Relaxed surfaces of OsF2N3 (P-1)

Miller indices refer to the conventional cell with roughly a = 5.2 Å, b = 5.8 Å, c = 6.2 Å, alpha = 86.3°, beta = 72.4°, gamma = 94.5°. A slab's termination, or an adsorbate's site, needn't be the most stable one. Unless it was free, the lattice is the bulk crystal's, which may come from another functional.

A (001) slab (8 F, 12 N and 4 Os atoms), relaxed in r2SCAN+rVV10:
24
Lattice="5.2292 0 0 -0.423 5.8324 0 0 0 26.2399" pbc="T T F"
N 4.352 5.226 7.213
N 4.837 4.871 8.153
F 2.14 3.529 8.941
F 4.746 2.388 9.576
Os 0.388 4.252 9.739
N 1.631 0.075 10.056
N 2.191 1.033 10.268
Os 3.002 2.69 10.62
F 3.875 4.555 10.793
F 1.245 3.395 11.413
N 3.757 2.078 12.214
N 0.986 5.794 13.064
N 4.211 1.735 13.176
N 1.439 5.451 14.026
F 3.951 4.134 14.827
F 1.322 2.973 15.447
Os 2.194 4.839 15.62
N 3.429 0.663 15.972
N 3.988 1.621 16.184
Os 4.808 3.277 16.501
F 0.45 5.141 16.664
F 3.057 3.999 17.299
N 0.36 2.657 18.087
N 0.845 2.303 19.027
